Relaxed structures: Im-3m Mo(100) on Fm-3m SrSe(100)

10 cells of Mo(100) on 5 of SrSe(100), with [013] along [01-3]; the film is strained by −0.7% and −0.7% in the plane and +0.6% along its normal. The learned potential PET-MAD placed the film on the substrate, for up to three pairs of terminations. DFT then relaxed up to 6 Å on each side of the interface, with the rest of the substrate held and the rest of the film rigid, and the same atoms of each slab alone.

The interface (Mo80Se30Sr30), relaxed in r2SCAN+rVV10:
140
Lattice="4.4203 8.8405 0 -8.8405 4.4203 0 0 0 43.2" pbc="T T F"
Se 0.001 0.004 7.089
Se -4.42 4.425 7.089
Se 0.001 4.425 7.089
Se -4.42 8.845 7.089
Se 0.001 8.845 7.089
Sr -2.209 2.214 7.171
Sr -6.629 6.634 7.171
Sr -2.209 6.634 7.171
Sr 2.212 6.634 7.171
Sr -2.209 11.054 7.171
Se -2.21 2.214 10.234
Sr -8.835 4.425 10.208
Sr -4.415 4.425 10.208
Sr 0.005 4.425 10.208
Se -6.63 6.634 10.234
Se -2.21 6.634 10.234
Se 2.211 6.634 10.234
Sr -4.415 8.845 10.208
Sr 0.005 8.845 10.208
Se -2.21 11.054 10.234
Se 0 0 13.344
Sr -2.21 2.21 13.344
Se -4.42 4.42 13.344
Se 0 4.42 13.344
Sr -6.63 6.63 13.344
Sr -2.21 6.63 13.344
Sr 2.21 6.63 13.344
Se -4.42 8.841 13.344
Se 0 8.841 13.344
Sr -2.21 11.051 13.344
Sr 0 0 16.47
Se -2.21 2.21 16.47
Sr -4.42 4.42 16.47
Sr 0 4.42 16.47
Se -6.63 6.63 16.47
Se -2.21 6.63 16.47
Se 2.21 6.63 16.47
Sr -4.42 8.841 16.47
Sr 0 8.841 16.47
Se -2.21 11.051 16.47
Sr -6.631 6.63 19.519
Se -0.018 0.017 19.571
Sr -2.212 2.241 19.617
Se -4.439 4.402 19.571
Se 0.017 4.437 19.571
Sr -2.209 6.598 19.617
Sr 2.241 6.632 19.617
Se -4.404 8.822 19.571
Se -0.001 8.84 19.594
Sr -2.243 11.048 19.617
Se -6.632 6.629 22.536
Sr -0.002 8.84 22.616
Sr 0.035 0.145 22.67
Sr 0.145 4.383 22.671
Sr -4.568 4.456 22.67
Sr -4.458 8.693 22.671
Se -2.259 2.33 22.852
Se -2.165 6.508 22.851
Se 2.33 6.676 22.851
Se -2.333 11.003 22.851
Mo -6.633 6.63 25.201
Mo -1.028 2.618 25.292
Mo -3.786 2.779 25.266
Mo 2.617 5.446 25.292
Mo -0.64 6.06 25.265
Mo -3.397 6.22 25.291
Mo 2.777 8.203 25.265
Mo -2.782 9.477 25.266
Mo -2.621 12.233 25.291
Mo -0.002 8.838 25.494
Mo 0.864 3.963 26.611
Mo -5.29 4.877 26.611
Mo -8.386 5.287 26.61
Mo -4.88 7.973 26.61
Mo -2.213 4.42 26.717
Mo -4.423 11.05 26.717
Mo -2.618 1.316 26.849
Mo 1.313 7.035 26.849
Mo -1.808 7.524 26.849
Mo -1.318 10.645 26.849
Mo -6.633 6.63 28.301
Mo -0.843 2.644 28.363
Mo -3.959 3.127 28.381
Mo -7.067 3.58 28.363
Mo -0.466 5.713 28.38
Mo -3.583 6.195 28.363
Mo 3.125 8.377 28.38
Mo -0.002 8.84 28.444
Mo -3.13 9.303 28.38
Mo -6.198 9.68 28.363
Mo -2.642 1.333 29.925
Mo 0.884 3.971 29.872
Mo -2.213 4.42 29.885
Mo -5.309 4.868 29.872
Mo -8.395 5.306 29.872
Mo 1.331 7.059 29.925
Mo -1.784 7.507 29.925
Mo -4.871 7.954 29.872
Mo -1.336 10.621 29.925
Mo -4.423 11.05 29.884
Mo -0.887 2.652 31.51
Mo -3.981 3.094 31.51
Mo 2.649 5.304 31.51
Mo -0.445 5.746 31.51
Mo -3.539 6.188 31.51
Mo -6.633 6.63 31.51
Mo 3.091 8.398 31.51
Mo -0.003 8.84 31.51
Mo -3.097 9.282 31.51
Mo -2.655 12.376 31.51
Mo 0.441 0.884 33.053
Mo -2.653 1.326 33.053
Mo 0.883 3.978 33.053
Mo -2.211 4.42 33.053
Mo -5.305 4.862 33.053
Mo 1.325 7.073 33.053
Mo -1.769 7.515 33.053
Mo -4.863 7.957 33.053
Mo -1.327 10.609 33.053
Mo -4.421 11.051 33.053
Mo -0.884 2.651 34.719
Mo -3.979 3.093 34.719
Mo 2.652 5.303 34.719
Mo -0.442 5.745 34.719
Mo -3.537 6.187 34.719
Mo -6.631 6.629 34.719
Mo 3.094 8.397 34.719
Mo 0 8.839 34.719
Mo -3.095 9.281 34.719
Mo -2.653 12.376 34.719
Mo -2.644 1.329 36.092
Mo 0.892 3.981 36.092
Mo -2.203 4.423 36.092
Mo -5.297 4.865 36.092
Mo -8.391 5.307 36.092
Mo 1.334 7.075 36.092
Mo -1.76 7.517 36.092
Mo -4.855 7.959 36.092
Mo -1.318 10.611 36.092
Mo -4.413 11.053 36.092

The strained slab of Im-3m Mo(100) alone (Mo80), relaxed in r2SCAN+rVV10:
80
Lattice="4.4203 8.8405 0 -8.8405 4.4203 0 0 0 24" pbc="T T F"
Mo -0.719 2.776 6.637
Mo -4.155 2.964 6.633
Mo -6.903 3.664 6.635
Mo -0.615 5.626 6.638
Mo -3.37 6.316 6.636
Mo -6.806 6.505 6.635
Mo 2.916 8.27 6.633
Mo 0.169 8.975 6.633
Mo -3.27 9.161 6.636
Mo -6.02 9.858 6.633
Mo 0.427 0.878 8.064
Mo -2.646 1.337 8.064
Mo 0.889 3.99 8.062
Mo -2.224 4.413 8.062
Mo -5.299 4.874 8.063
Mo 1.311 7.065 8.064
Mo -1.762 7.525 8.063
Mo -4.876 7.949 8.062
Mo -1.341 10.602 8.064
Mo -4.413 11.061 8.064
Mo -0.887 2.657 9.691
Mo -3.983 3.094 9.69
Mo -7.076 3.542 9.69
Mo 2.649 5.309 9.69
Mo -0.447 5.746 9.691
Mo -3.54 6.193 9.691
Mo -6.635 6.63 9.69
Mo 3.089 8.397 9.69
Mo -0.004 8.846 9.69
Mo -3.099 9.281 9.691
Mo 0.438 0.887 11.22
Mo 0.878 3.979 11.22
Mo -2.214 4.424 11.22
Mo -5.31 4.864 11.22
Mo 1.323 7.075 11.22
Mo -1.774 7.516 11.22
Mo -4.866 7.96 11.22
Mo 1.762 10.168 11.22
Mo -1.329 10.612 11.22
Mo -4.426 11.052 11.221
Mo -0.889 2.654 12.832
Mo -3.983 3.096 12.832
Mo -7.077 3.538 12.832
Mo 2.647 5.307 12.832
Mo -0.447 5.749 12.832
Mo -3.541 6.191 12.832
Mo -6.635 6.633 12.832
Mo 3.089 8.401 12.832
Mo -0.005 8.843 12.832
Mo -3.099 9.285 12.832
Mo 0.439 0.887 14.375
Mo -2.655 1.329 14.375
Mo 0.881 3.981 14.375
Mo -2.213 4.423 14.375
Mo -5.307 4.865 14.375
Mo 1.323 7.075 14.375
Mo -1.771 7.517 14.375
Mo -4.865 7.959 14.375
Mo -1.329 10.611 14.375
Mo -4.423 11.053 14.375
Mo -0.887 2.654 16.041
Mo -3.981 3.096 16.041
Mo -7.075 3.538 16.041
Mo 2.65 5.306 16.041
Mo -0.444 5.748 16.041
Mo -3.539 6.19 16.041
Mo -6.633 6.632 16.041
Mo 3.092 8.4 16.041
Mo -0.002 8.842 16.041
Mo -3.097 9.284 16.041
Mo -2.647 1.331 17.413
Mo 0.89 3.983 17.413
Mo -2.204 4.425 17.413
Mo -5.299 4.867 17.413
Mo -8.393 5.309 17.413
Mo 1.332 7.078 17.413
Mo -1.763 7.52 17.413
Mo -4.857 7.962 17.413
Mo -1.32 10.614 17.413
Mo -4.415 11.056 17.413
